Relaxed point defects in TiSnO4 (Pmn21)

Each is one defect in a periodic cell, named by the atoms that it adds and removes. Nearby atoms may have rearranged, and its site needn't be the most stable one. Unless it was free, the lattice is the bulk crystal's, which may come from another functional.

O in place of one Ti atom (O65Sn16Ti15, charge -2), loosely relaxed in r2SCAN:
96
Lattice="-6.1533 0 -9.3582 -6.1533 0 9.3582 -6.1533 9.3729 0" pbc="T T T"
Ti -10.785 8.338 -7.088
Sn -7.764 3.474 -7.006
O -9.274 4.451 -6.109
O -12.319 9.138 -6.122
O -10.758 6.881 -5.654
O -7.683 1.987 -5.581
Ti -9.243 1.086 -4.674
Ti -6.166 1.123 -4.69
Sn -12.297 5.957 -4.723
Sn -9.235 5.96 -4.681
O -7.681 0.252 -3.779
O -4.625 0.26 -3.783
O -10.782 4.95 -3.808
O -7.703 4.918 -3.807
O -9.192 2.559 -3.388
O -6.144 2.519 -3.317
O -12.285 7.369 -3.218
O -9.265 7.375 -3.195
Sn -10.743 3.475 -2.391
Ti -13.898 8.237 -2.359
Ti -10.768 8.245 -2.36
Sn -4.605 3.425 -2.317
Sn -7.686 3.458 -2.348
Ti -7.636 8.331 -2.276
O -12.277 4.453 -1.456
O -9.203 4.511 -1.505
O -6.145 4.458 -1.463
O -15.34 9.078 -1.443
O -12.306 9.118 -1.438
O -9.229 9.181 -1.447
O -10.386 2.079 -1.012
O -13.833 6.839 -0.963
O -7.624 2.014 -0.887
O -10.768 6.884 -0.931
O -7.701 6.899 -0.927
O -4.645 2.003 -0.84
O -12.599 1.93 -0.11
Ti -9.304 1.12 -0.046
Ti -6.211 1.096 -0.045
Sn -15.383 5.922 0.001
Sn -12.302 5.915 -0.001
Sn -9.233 5.911 -0.007
Sn -6.156 5.931 -0.014
Ti -3.171 0.992 0.107
O -7.612 0.211 0.934
O -4.655 0.197 0.947
O -13.847 4.924 0.891
O -10.775 4.888 0.864
O -7.688 4.938 0.888
O -4.627 4.949 0.896
O -1.844 0.135 1.01
O -10.537 0.182 0.997
O -12.435 2.472 1.324
O -9.214 2.505 1.393
O -6.174 2.504 1.4
O -3.13 2.512 1.416
O -15.327 7.324 1.5
O -12.299 7.324 1.503
O -9.297 7.28 1.529
O -6.163 7.386 1.457
Sn -10.764 3.422 2.294
Sn -7.705 3.453 2.339
Sn -4.651 3.457 2.335
Ti -13.852 8.256 2.309
Ti -7.673 8.296 2.314
Ti -10.754 8.205 2.37
O -12.309 4.368 3.207
O -9.25 4.423 3.234
O -6.174 4.442 3.235
O -15.338 9.109 3.306
O -12.299 9.111 3.297
O -9.278 9.088 3.318
O -13.818 6.837 3.728
O -10.789 6.821 3.744
O -7.709 6.854 3.713
O -10.776 1.99 3.771
O -7.683 2.016 3.837
O -4.64 2.008 3.825
Ti -6.158 1.094 4.648
Ti -9.221 1.056 4.679
Sn -12.307 5.878 4.694
Sn -9.229 5.906 4.673
O -7.702 0.236 5.583
O -4.592 0.257 5.605
O -10.755 4.892 5.574
O -7.67 4.945 5.555
O -9.196 2.471 6.129
O -6.156 2.48 6.111
O -12.299 7.331 6.15
O -9.2 7.346 6.132
Sn -7.668 3.509 6.993
Ti -10.845 8.314 7.06
O -12.308 9.11 7.827
O -9.226 4.445 7.915
O -10.761 6.88 8.419
O -7.726 2.189 8.699

O in place of one Ti atom (O65Sn16Ti15, charge -4), loosely relaxed in r2SCAN:
96
Lattice="-6.1533 0 -9.3582 -6.1533 0 9.3582 -6.1533 9.3729 0" pbc="T T T"
Ti -10.777 8.329 -7.065
Sn -7.722 3.437 -6.99
O -9.253 4.367 -6.062
O -12.304 9.105 -6.083
O -10.765 6.834 -5.65
O -7.654 1.94 -5.592
Ti -6.154 1.096 -4.677
Sn -12.307 5.908 -4.697
Sn -9.234 5.913 -4.685
Ti -9.212 1.011 -4.641
O -7.692 0.23 -3.751
O -10.759 4.884 -3.844
O -4.617 0.231 -3.75
O -7.694 4.937 -3.744
O -9.196 2.553 -3.398
O -6.157 2.514 -3.315
O -12.306 7.332 -3.213
O -9.277 7.32 -3.195
Sn -10.774 3.428 -2.375
Sn -7.704 3.431 -2.322
Sn -4.608 3.428 -2.324
Ti -13.871 8.157 -2.301
Ti -10.758 8.156 -2.302
Ti -7.638 8.325 -2.272
O -12.309 4.648 -1.773
O -9.247 4.444 -1.435
O -6.154 4.427 -1.431
O -15.33 9.011 -1.393
O -9.28 9.016 -1.398
O -12.308 9.076 -1.43
O -10.427 1.948 -1.074
O -7.638 1.981 -0.878
O -4.669 1.98 -0.877
O -13.796 6.786 -0.914
O -10.818 6.787 -0.912
O -7.685 6.851 -0.945
Ti -9.31 1.112 -0.035
Ti -6.155 1.052 -0.032
Ti -2.999 1.114 -0.038
O -12.292 3.391 0.015
Sn -12.307 5.66 0.039
Sn -15.395 5.93 0
Sn -9.222 5.927 0.005
Sn -6.155 5.911 0.014
O -4.689 0.198 0.949
O -7.689 4.936 0.914
O -4.62 4.938 0.914
O -10.542 0.184 1.025
O -7.619 0.202 0.952
O -1.765 0.192 1.029
O -13.944 5.03 1.07
O -10.675 5.048 1.09
O -12.304 2.597 1.302
O -9.224 2.526 1.382
O -6.153 2.501 1.379
O -3.095 2.521 1.387
O -15.358 7.338 1.492
O -12.311 7.293 1.482
O -9.25 7.342 1.492
O -6.155 7.384 1.453
Sn -7.685 3.423 2.332
Sn -4.627 3.428 2.337
Ti -13.832 8.218 2.276
Ti -10.777 8.223 2.277
Ti -7.682 8.33 2.29
Sn -10.744 3.443 2.375
O -6.158 4.413 3.229
O -12.313 4.379 3.29
O -9.205 4.364 3.3
O -15.342 9.088 3.319
O -12.305 9.068 3.303
O -9.277 9.087 3.32
O -13.838 6.82 3.733
O -10.778 6.817 3.727
O -7.696 6.838 3.71
O -10.809 1.944 3.77
O -7.653 1.964 3.806
O -4.656 1.966 3.809
Ti -6.155 1.098 4.607
Ti -9.251 1.009 4.716
Sn -12.306 5.906 4.704
Sn -9.23 5.916 4.67
O -7.704 4.888 5.514
O -7.738 0.23 5.621
O -4.569 0.232 5.625
O -10.768 4.931 5.608
O -9.266 2.551 5.961
O -6.157 2.44 6.079
O -9.186 7.319 6.161
O -12.304 7.353 6.151
Sn -7.691 3.432 6.978
Ti -10.835 8.328 7.088
O -9.221 4.452 7.913
O -12.311 9.078 7.863
O -8.036 1.969 8.298
O -10.78 6.855 8.416

O in place of one Ti atom (O65Sn16Ti15, charge -1, atomic moments summing to 0.9 μB), loosely relaxed in r2SCAN:
96
Lattice="-6.1533 0 -9.3582 -6.1533 0 9.3582 -6.1533 9.3729 0" pbc="T T T"
Ti -10.792 8.316 -7.081
Sn -7.784 3.488 -6.983
O -9.293 4.458 -6.102
O -12.311 9.145 -6.135
O -10.757 6.896 -5.657
O -7.676 1.99 -5.592
Ti -9.253 1.069 -4.671
Ti -6.164 1.122 -4.683
Sn -12.299 5.973 -4.735
Sn -9.232 5.978 -4.681
O -7.685 0.251 -3.787
O -4.618 0.26 -3.783
O -7.708 4.918 -3.811
O -10.782 4.975 -3.806
O -9.194 2.538 -3.358
O -6.136 2.514 -3.316
O -12.285 7.377 -3.218
O -9.263 7.384 -3.193
Sn -10.735 3.492 -2.407
Sn -7.674 3.46 -2.351
Ti -13.901 8.245 -2.352
Ti -10.779 8.243 -2.357
Sn -4.59 3.42 -2.319
Ti -7.646 8.325 -2.271
O -6.132 4.45 -1.465
O -9.202 4.492 -1.492
O -12.282 4.428 -1.44
O -15.351 9.105 -1.446
O -12.315 9.122 -1.442
O -9.219 9.188 -1.436
O -10.507 2.093 -0.97
O -13.839 6.836 -0.964
O -7.659 2.022 -0.891
O -10.768 6.873 -0.932
O -7.701 6.891 -0.93
O -4.646 1.997 -0.845
Ti -6.242 1.117 -0.066
Ti -9.331 1.103 -0.02
O -12.573 1.822 -0.015
Sn -15.383 5.914 0
Sn -12.306 5.915 0
Sn -9.229 5.906 -0.003
Sn -6.155 5.927 -0.019
Ti -3.213 0.968 0.131
O -7.645 0.221 0.92
O -4.67 0.194 0.94
O -13.844 4.923 0.906
O -10.778 4.885 0.879
O -7.685 4.938 0.89
O -4.624 4.944 0.892
O -10.57 0.199 0.976
O -1.827 0.15 1.01
O -12.42 2.487 1.263
O -9.216 2.51 1.398
O -6.171 2.497 1.389
O -3.118 2.514 1.401
O -15.341 7.335 1.489
O -12.305 7.331 1.493
O -9.301 7.289 1.52
O -6.157 7.387 1.454
Sn -10.721 3.446 2.341
Sn -7.684 3.453 2.333
Sn -4.658 3.453 2.329
Ti -13.852 8.26 2.302
Ti -7.675 8.3 2.31
Ti -10.762 8.193 2.376
O -12.307 4.351 3.197
O -9.215 4.438 3.247
O -6.166 4.445 3.239
O -15.346 9.114 3.287
O -12.305 9.113 3.279
O -9.285 9.088 3.311
O -13.816 6.837 3.718
O -10.797 6.813 3.737
O -7.707 6.874 3.71
O -10.778 1.996 3.776
O -7.682 2.015 3.83
O -4.635 2.005 3.815
Ti -6.16 1.09 4.637
Ti -9.215 1.041 4.678
Sn -12.312 5.88 4.7
Sn -9.223 5.933 4.675
O -7.698 0.232 5.572
O -4.599 0.254 5.594
O -10.747 4.897 5.569
O -7.665 4.977 5.55
O -9.179 2.464 6.132
O -6.144 2.488 6.094
O -9.207 7.359 6.137
O -12.298 7.331 6.152
Sn -7.651 3.525 6.936
Ti -10.853 8.308 7.062
O -12.313 9.105 7.834
O -9.19 4.398 7.935
O -10.756 6.87 8.411
O -7.578 2.168 8.744

O in place of one Ti atom (O65Sn16Ti15, charge -3, atomic moments summing to 0.9 μB), loosely relaxed in r2SCAN:
96
Lattice="-6.1533 0 -9.3582 -6.1533 0 9.3582 -6.1533 9.3729 0" pbc="T T T"
Ti -10.785 8.324 -7.083
Sn -7.736 3.465 -6.96
O -9.265 4.44 -6.101
O -12.308 9.132 -6.117
O -10.759 6.867 -5.647
O -7.673 1.986 -5.548
Ti -9.233 1.052 -4.662
Ti -6.149 1.103 -4.685
Sn -9.236 5.942 -4.677
Sn -12.31 5.952 -4.723
O -7.694 0.238 -3.77
O -4.616 0.238 -3.77
O -10.787 4.939 -3.81
O -7.696 4.922 -3.789
O -9.204 2.553 -3.387
O -6.156 2.507 -3.311
O -9.264 7.348 -3.198
O -12.308 7.352 -3.211
Sn -10.765 3.46 -2.394
Sn -7.695 3.437 -2.336
Sn -4.617 3.436 -2.336
Ti -13.871 8.222 -2.346
Ti -10.738 8.225 -2.346
Ti -7.627 8.328 -2.259
O -12.307 4.448 -1.491
O -9.22 4.488 -1.491
O -6.155 4.454 -1.459
O -15.342 9.078 -1.433
O -12.309 9.099 -1.435
O -9.271 9.082 -1.435
O -10.414 2.054 -1.014
O -7.635 2.006 -0.869
O -4.674 2.006 -0.869
O -13.834 6.832 -0.937
O -10.78 6.835 -0.935
O -7.701 6.877 -0.923
Ti -9.289 1.128 -0.033
Ti -6.155 1.063 -0.031
Ti -3.02 1.129 -0.034
Sn -15.378 5.895 0.001
Sn -12.306 5.876 -0.002
Sn -9.238 5.896 0.002
Sn -6.155 5.922 -0.005
O -12.302 2.236 0.206
O -7.627 0.207 0.942
O -4.682 0.206 0.941
O -13.834 4.855 0.883
O -10.781 4.859 0.887
O -7.689 4.926 0.893
O -4.621 4.926 0.894
O -10.515 0.15 0.988
O -1.793 0.15 0.987
O -9.231 2.51 1.423
O -6.155 2.502 1.393
O -3.081 2.51 1.425
O -15.322 7.287 1.506
O -12.309 7.303 1.494
O -9.293 7.287 1.508
O -6.155 7.371 1.459
O -12.308 2.311 1.601
Sn -7.683 3.436 2.333
Sn -4.628 3.437 2.333
Ti -13.86 8.254 2.3
Ti -10.762 8.256 2.299
Ti -7.685 8.324 2.275
Sn -10.728 3.467 2.399
O -12.31 4.415 3.241
O -6.156 4.432 3.229
O -9.199 4.441 3.256
O -15.347 9.106 3.298
O -12.307 9.099 3.294
O -9.269 9.105 3.297
O -13.835 6.848 3.74
O -10.784 6.847 3.74
O -7.705 6.867 3.712
O -10.789 1.987 3.811
O -7.67 1.992 3.816
O -4.641 1.992 3.816
Ti -6.149 1.088 4.635
Ti -9.216 1.052 4.695
Sn -12.31 5.928 4.704
Sn -9.229 5.943 4.681
O -7.678 4.939 5.549
O -7.716 0.246 5.607
O -4.591 0.248 5.607
O -10.769 4.921 5.567
O -9.259 2.55 5.975
O -6.156 2.479 6.069
O -12.308 7.349 6.17
O -9.201 7.349 6.16
Sn -7.7 3.462 6.966
Ti -10.828 8.329 7.099
O -9.246 4.489 7.866
O -12.307 9.101 7.857
O -8.044 2.062 8.353
O -10.762 6.877 8.435

O in place of one Sn atom (O65Sn15Ti16, charge -2), loosely relaxed in r2SCAN:
96
Lattice="-6.1533 0 -9.3582 -6.1533 0 9.3582 -6.1533 9.3729 0" pbc="T T T"
Sn -7.669 3.356 -6.982
Ti -10.791 8.281 -7.017
O -9.187 4.478 -6.185
O -12.295 9.139 -6.101
O -10.77 6.864 -5.633
O -7.709 2.001 -5.5
Ti -9.226 1.089 -4.659
Sn -12.314 5.938 -4.673
Sn -9.232 5.93 -4.69
Ti -6.143 1.051 -4.597
O -7.704 0.266 -3.772
O -4.61 0.26 -3.792
O -7.711 4.945 -3.774
O -10.776 4.964 -3.748
O -9.253 2.521 -3.263
O -6.177 2.513 -3.27
O -12.31 7.404 -3.228
O -9.197 7.401 -3.241
Ti -7.679 8.245 -2.363
Sn -10.785 3.471 -2.311
Sn -7.716 3.471 -2.329
Sn -4.646 3.469 -2.339
Ti -13.807 8.2 -2.254
Ti -10.766 8.168 -2.231
O -9.259 4.442 -1.416
O -12.433 4.528 -1.434
O -6.176 4.451 -1.429
O -15.437 9.198 -1.45
O -12.304 9.187 -1.439
O -9.207 9.189 -1.44
O -10.682 6.941 -1
O -13.928 6.977 -0.997
O -7.719 6.88 -0.942
O -7.702 2.028 -0.847
O -4.616 2.034 -0.846
O -10.797 2.057 -0.821
Sn -15.341 5.968 -0.062
Ti -12.31 1.102 0
Ti -9.222 1.128 0.023
Ti -6.148 1.113 -0.005
Ti -3.082 1.087 -0.022
Sn -9.304 5.927 0.034
Sn -6.165 5.951 0.005
O -12.506 4.854 0.091
O -13.836 4.704 0.685
O -10.755 0.225 0.899
O -7.698 0.24 0.886
O -4.624 0.241 0.891
O -1.541 0.256 0.918
O -7.683 4.966 0.916
O -4.574 4.963 0.868
O -10.6 4.985 1.126
O -12.277 2.436 1.449
O -9.205 2.47 1.425
O -6.15 2.523 1.389
O -3.079 2.484 1.406
O -15.366 7.338 1.48
O -12.323 7.423 1.526
O -9.214 7.427 1.481
O -6.147 7.389 1.486
Sn -7.685 3.485 2.343
Sn -4.603 3.477 2.321
Ti -13.801 8.203 2.272
Ti -10.846 8.192 2.277
Sn -10.748 3.473 2.366
Ti -7.745 8.304 2.37
O -6.131 4.459 3.244
O -15.405 9.142 3.244
O -12.341 4.42 3.252
O -12.299 9.17 3.261
O -9.216 9.153 3.274
O -9.187 4.37 3.368
O -13.847 6.878 3.724
O -10.775 6.864 3.723
O -7.701 6.872 3.728
O -10.776 2.017 3.827
O -7.675 2.027 3.815
O -4.613 2.047 3.824
Ti -9.27 1.068 4.644
Ti -6.176 1.123 4.629
Sn -12.322 5.921 4.666
Sn -9.24 5.929 4.693
O -7.682 0.276 5.591
O -4.641 0.272 5.591
O -10.795 4.958 5.59
O -7.686 4.973 5.616
O -9.279 2.502 6.064
O -6.16 2.564 6.086
O -12.333 7.378 6.143
O -9.271 7.405 6.126
Sn -7.754 3.421 6.982
Ti -10.732 8.308 7.012
O -9.253 4.458 7.883
O -12.312 9.154 7.938
O -10.785 6.893 8.393
O -7.683 2.035 8.514

O in place of one Sn atom (O65Sn15Ti16, charge -4), loosely relaxed in r2SCAN:
96
Lattice="-6.1533 0 -9.3582 -6.1533 0 9.3582 -6.1533 9.3729 0" pbc="T T T"
Sn -7.647 3.372 -6.976
Ti -10.707 8.365 -6.963
O -9.204 4.349 -6.053
O -12.296 9.16 -6.099
O -10.742 6.854 -5.686
O -7.689 1.992 -5.516
Ti -9.302 1.101 -4.729
Sn -12.276 5.928 -4.687
Sn -9.196 5.929 -4.72
Ti -6.224 1.032 -4.611
O -7.689 0.271 -3.771
O -4.602 0.299 -3.785
O -10.724 4.972 -3.813
O -7.673 4.97 -3.766
O -9.229 2.515 -3.293
O -6.129 2.532 -3.297
O -12.283 7.416 -3.272
O -9.185 7.407 -3.273
Sn -7.68 3.456 -2.354
Sn -10.763 3.481 -2.349
Sn -4.581 3.463 -2.344
Ti -13.819 8.177 -2.286
Ti -10.765 8.182 -2.262
Ti -7.704 8.242 -2.343
O -12.253 4.435 -1.533
O -9.198 4.432 -1.455
O -15.41 9.167 -1.455
O -12.292 9.169 -1.451
O -9.174 9.191 -1.475
O -6.135 4.44 -1.443
O -13.921 6.929 -1.068
O -7.731 6.859 -0.96
O -10.648 6.967 -1.035
O -10.758 2.002 -0.858
O -7.664 2.011 -0.872
O -4.6 2.023 -0.875
Sn -15.352 5.983 -0.066
Ti -12.296 1.148 -0.012
Ti -9.241 1.085 0.014
Ti -6.162 1.098 -0.038
Ti -3.066 1.103 -0.013
Sn -9.35 5.884 0.017
Sn -6.176 5.944 -0.008
O -13.431 4.512 0.776
O -10.746 0.244 0.885
O -7.658 0.221 0.869
O -1.548 0.241 0.889
O -4.569 0.259 0.875
O -10.718 4.879 0.942
O -7.694 4.945 0.894
O -4.602 4.977 0.885
O -9.185 2.457 1.395
O -6.126 2.514 1.367
O -3.068 2.487 1.381
O -14.093 5.687 1.421
O -15.461 7.539 1.395
O -12.183 7.47 1.422
O -12.242 2.329 1.494
O -9.19 7.38 1.475
O -6.174 7.395 1.457
Ti -13.737 8.047 2.147
Sn -10.749 3.49 2.303
Sn -7.669 3.459 2.316
Sn -4.583 3.473 2.307
Ti -7.686 8.244 2.28
Ti -10.809 8.271 2.309
O -6.126 4.434 3.232
O -12.289 9.125 3.224
O -12.287 4.367 3.333
O -9.182 4.408 3.28
O -9.188 9.147 3.262
O -15.405 9.151 3.27
O -10.754 6.85 3.7
O -13.807 6.905 3.738
O -7.658 6.871 3.707
O -7.679 2.012 3.779
O -4.592 2.002 3.767
O -10.711 2.055 3.809
Ti -9.326 1.145 4.653
Ti -6.256 1.091 4.658
Sn -12.278 5.914 4.676
Sn -9.204 5.938 4.652
O -7.662 0.241 5.573
O -4.621 0.244 5.565
O -10.729 4.972 5.607
O -7.677 4.979 5.568
O -6.131 2.477 6.001
O -9.171 2.543 6.087
O -12.299 7.368 6.138
O -9.256 7.408 6.093
Sn -7.625 3.505 7.038
Ti -10.759 8.304 6.994
O -12.295 9.133 7.922
O -9.208 4.438 7.951
O -10.788 6.875 8.371
O -7.649 2.02 8.508

O in place of one Sn atom (O65Sn15Ti16, charge -1, atomic moments summing to 0.9 μB), loosely relaxed in r2SCAN:
96
Lattice="-6.1533 0 -9.3582 -6.1533 0 9.3582 -6.1533 9.3729 0" pbc="T T T"
Sn -7.666 3.349 -6.956
Ti -10.807 8.285 -7.004
O -9.171 4.495 -6.196
O -12.302 9.124 -6.095
O -10.77 6.859 -5.631
O -7.701 1.979 -5.5
Ti -9.23 1.073 -4.668
Sn -12.309 5.928 -4.669
Sn -9.233 5.93 -4.685
Ti -6.15 1.036 -4.57
O -4.608 0.245 -3.779
O -7.707 0.252 -3.763
O -7.709 4.945 -3.768
O -10.772 4.959 -3.736
O -9.219 2.511 -3.274
O -6.171 2.506 -3.267
O -12.313 7.394 -3.221
O -9.196 7.404 -3.238
Ti -7.69 8.249 -2.366
Sn -10.741 3.441 -2.33
Sn -7.7 3.47 -2.323
Sn -4.646 3.47 -2.33
Ti -13.814 8.207 -2.256
Ti -10.779 8.163 -2.229
O -9.254 4.433 -1.407
O -6.172 4.451 -1.421
O -15.437 9.193 -1.444
O -12.304 9.174 -1.43
O -9.213 9.177 -1.431
O -12.397 4.467 -1.318
O -10.705 6.913 -1.002
O -13.95 6.964 -1.012
O -7.716 6.882 -0.95
O -10.797 2.044 -0.83
O -7.697 2.025 -0.842
O -4.62 2.027 -0.846
Sn -15.364 5.977 -0.066
Ti -12.309 1.093 -0.024
Ti -9.217 1.104 0.024
Ti -6.147 1.119 -0.004
Ti -3.082 1.078 -0.018
O -12.518 5.166 -0.023
Sn -9.296 5.945 0.001
Sn -6.174 5.952 0.004
O -13.69 4.779 0.657
O -10.759 0.23 0.913
O -7.701 0.241 0.894
O -4.613 0.251 0.905
O -1.549 0.253 0.928
O -7.717 4.968 0.909
O -4.581 4.975 0.872
O -10.672 4.926 1.067
O -12.287 2.471 1.417
O -9.215 2.48 1.422
O -6.143 2.531 1.389
O -3.053 2.538 1.37
O -15.36 7.331 1.48
O -12.322 7.42 1.528
O -9.236 7.389 1.485
O -6.153 7.385 1.487
Sn -7.687 3.48 2.339
Sn -4.587 3.487 2.316
Ti -13.818 8.192 2.276
Ti -10.853 8.191 2.28
Sn -10.759 3.403 2.405
Ti -7.743 8.294 2.367
O -6.133 4.456 3.236
O -12.327 4.41 3.257
O -9.22 4.423 3.288
O -15.398 9.133 3.252
O -9.216 9.139 3.276
O -12.305 9.179 3.264
O -13.84 6.874 3.73
O -10.784 6.862 3.721
O -7.7 6.861 3.73
O -10.782 1.986 3.845
O -7.683 2.043 3.826
O -4.602 2.053 3.818
Ti -6.172 1.125 4.607
Ti -9.26 1.044 4.667
Sn -12.316 5.915 4.679
Sn -9.246 5.935 4.692
O -7.676 0.288 5.597
O -4.649 0.289 5.597
O -10.784 4.952 5.594
O -7.694 4.969 5.623
O -9.286 2.503 6.064
O -6.155 2.601 6.106
O -12.33 7.385 6.142
O -9.281 7.415 6.119
Sn -7.761 3.414 6.987
Ti -10.743 8.302 7
O -9.242 4.439 7.915
O -12.316 9.15 7.942
O -10.797 6.893 8.388
O -7.681 2.019 8.501

O in place of one Sn atom (O65Sn15Ti16, charge -3, atomic moments summing to 0.9 μB), loosely relaxed in r2SCAN:
96
Lattice="-6.1533 0 -9.3582 -6.1533 0 9.3582 -6.1533 9.3729 0" pbc="T T T"
Ti -10.709 8.337 -6.974
Sn -7.623 3.284 -6.928
O -9.154 4.413 -6.147
O -12.278 9.152 -6.096
O -10.743 6.857 -5.675
O -7.696 1.963 -5.46
Ti -9.312 1.104 -4.723
Sn -12.277 5.926 -4.684
Sn -9.193 5.935 -4.725
Ti -6.199 1 -4.567
O -7.682 0.248 -3.762
O -4.59 0.293 -3.773
O -10.715 4.951 -3.832
O -7.671 4.952 -3.79
O -9.241 2.506 -3.269
O -6.125 2.524 -3.28
O -12.275 7.407 -3.262
O -9.184 7.396 -3.262
Sn -7.683 3.457 -2.358
Sn -10.774 3.487 -2.335
Sn -4.588 3.483 -2.335
Ti -13.806 8.195 -2.288
Ti -10.764 8.17 -2.255
Ti -7.692 8.223 -2.339
O -9.202 4.438 -1.455
O -12.255 4.469 -1.526
O -15.409 9.172 -1.459
O -12.291 9.178 -1.45
O -9.176 9.19 -1.467
O -6.145 4.449 -1.437
O -13.906 6.948 -1.065
O -10.661 6.974 -1.009
O -7.664 2.02 -0.874
O -4.591 2.035 -0.866
O -7.748 6.86 -0.948
O -10.772 2.008 -0.841
Ti -6.159 1.126 -0.051
Sn -15.386 6.077 -0.098
Ti -12.305 1.114 -0.02
Ti -9.247 1.097 0.002
Ti -3.069 1.076 -0.03
Sn -9.375 5.864 0.038
Sn -6.187 5.943 0.004
O -13.508 4.29 0.561
O -10.725 0.208 0.877
O -1.554 0.234 0.899
O -7.664 0.26 0.876
O -4.576 0.254 0.878
O -10.77 4.869 0.942
O -7.705 4.953 0.898
O -4.568 5.015 0.877
O -13.898 5.435 1.175
O -9.177 2.459 1.397
O -6.113 2.532 1.362
O -3.036 2.509 1.379
O -12.232 2.289 1.53
O -9.209 7.378 1.482
O -6.174 7.396 1.468
O -15.379 7.452 1.453
O -12.283 7.481 1.494
Sn -10.732 3.471 2.303
Sn -7.658 3.465 2.319
Sn -4.571 3.494 2.29
Ti -13.74 8.238 2.258
Ti -10.812 8.248 2.286
Ti -7.689 8.25 2.31
O -6.113 4.448 3.22
O -12.277 9.182 3.244
O -12.304 4.373 3.272
O -9.18 4.416 3.272
O -9.21 9.141 3.266
O -15.409 9.169 3.266
O -13.813 6.884 3.701
O -10.761 6.854 3.695
O -7.661 6.876 3.716
O -7.685 2.029 3.793
O -4.562 2.041 3.778
O -10.71 2.067 3.835
Sn -12.287 5.916 4.649
Sn -9.21 5.939 4.65
Ti -6.259 1.121 4.698
Ti -9.315 1.167 4.672
O -7.664 0.253 5.578
O -4.641 0.259 5.576
O -10.747 4.962 5.581
O -7.681 4.978 5.565
O -6.14 2.503 6.017
O -9.174 2.553 6.107
O -12.312 7.369 6.13
O -9.274 7.404 6.1
Ti -10.752 8.31 6.974
Sn -7.63 3.524 7.056
O -9.218 4.486 7.941
O -12.31 9.135 7.923
O -10.833 6.915 8.375
O -7.641 2.018 8.513

O in place of one Sn atom (O65Sn15Ti16, charge +1, atomic moments summing to 0.8 μB), loosely relaxed in r2SCAN:
96
Lattice="-6.1533 0 -9.3582 -6.1533 0 9.3582 -6.1533 9.3729 0" pbc="T T T"
Ti -10.822 8.249 -7.042
Sn -7.675 3.373 -6.933
O -9.212 4.429 -6.123
O -12.323 9.1 -6.102
O -10.764 6.857 -5.657
O -7.693 1.975 -5.498
Sn -12.314 5.932 -4.71
Sn -9.239 5.91 -4.676
Ti -6.145 1.03 -4.568
Ti -9.21 1.137 -4.599
O -4.588 0.245 -3.753
O -7.731 0.26 -3.773
O -7.691 4.932 -3.785
O -10.796 4.965 -3.751
O -9.241 2.531 -3.29
O -6.149 2.49 -3.264
O -12.306 7.411 -3.259
O -9.206 7.377 -3.224
Ti -7.705 8.252 -2.361
Sn -10.771 3.467 -2.334
Sn -7.684 3.461 -2.335
Sn -4.622 3.474 -2.317
Ti -13.829 8.177 -2.29
Ti -10.795 8.153 -2.236
O -9.225 4.442 -1.451
O -15.434 9.161 -1.451
O -12.315 4.41 -1.357
O -6.158 4.421 -1.418
O -12.312 9.165 -1.448
O -9.202 9.16 -1.435
O -13.927 6.929 -1.043
O -10.747 6.911 -0.966
O -7.693 6.881 -0.964
O -10.785 2.01 -0.873
O -7.716 1.996 -0.864
O -4.596 1.999 -0.858
Ti -9.213 1.095 -0.054
Ti -3.053 1.116 -0.053
Sn -15.374 6.01 -0.072
Ti -12.291 1.074 -0.006
Ti -6.137 1.071 0.002
Sn -6.166 5.91 -0.024
Sn -9.282 5.959 -0.043
O -10.613 4.655 0.828
O -12.539 5.888 0.801
O -10.786 0.241 0.913
O -7.68 0.198 0.901
O -4.635 0.205 0.906
O -1.544 0.235 0.909
O -7.72 4.976 0.896
O -4.569 5 0.886
O -13.762 5.163 1.042
O -6.148 2.535 1.341
O -3.035 2.56 1.344
O -12.323 2.49 1.407
O -9.231 2.492 1.378
O -12.479 7 1.44
O -15.408 7.412 1.464
O -9.247 7.377 1.478
O -6.161 7.363 1.456
Sn -7.691 3.473 2.304
Sn -4.596 3.477 2.287
Ti -7.647 8.24 2.304
Sn -10.766 3.348 2.425
Ti -10.612 8.371 2.433
Ti -14.013 8.37 2.454
O -12.314 9.036 3.129
O -12.293 4.436 3.233
O -6.142 4.44 3.217
O -9.223 4.377 3.298
O -9.201 9.145 3.257
O -15.441 9.15 3.266
O -10.79 6.84 3.656
O -13.865 6.874 3.717
O -7.713 6.851 3.696
O -7.687 1.983 3.767
O -4.625 1.996 3.752
O -10.786 1.958 3.864
Ti -6.152 1.179 4.616
Sn -12.317 5.926 4.674
Sn -9.246 5.909 4.666
Ti -9.246 1.112 4.787
O -4.644 0.266 5.544
O -7.684 0.254 5.555
O -10.779 4.953 5.598
O -7.68 4.985 5.621
O -6.154 2.527 6.02
O -9.235 2.536 6.075
O -12.322 7.388 6.124
O -9.287 7.403 6.091
Sn -7.692 3.467 7.007
Ti -10.772 8.278 6.972
O -12.318 9.155 7.918
O -9.212 4.426 7.966
O -10.807 6.89 8.371
O -7.679 2.015 8.479
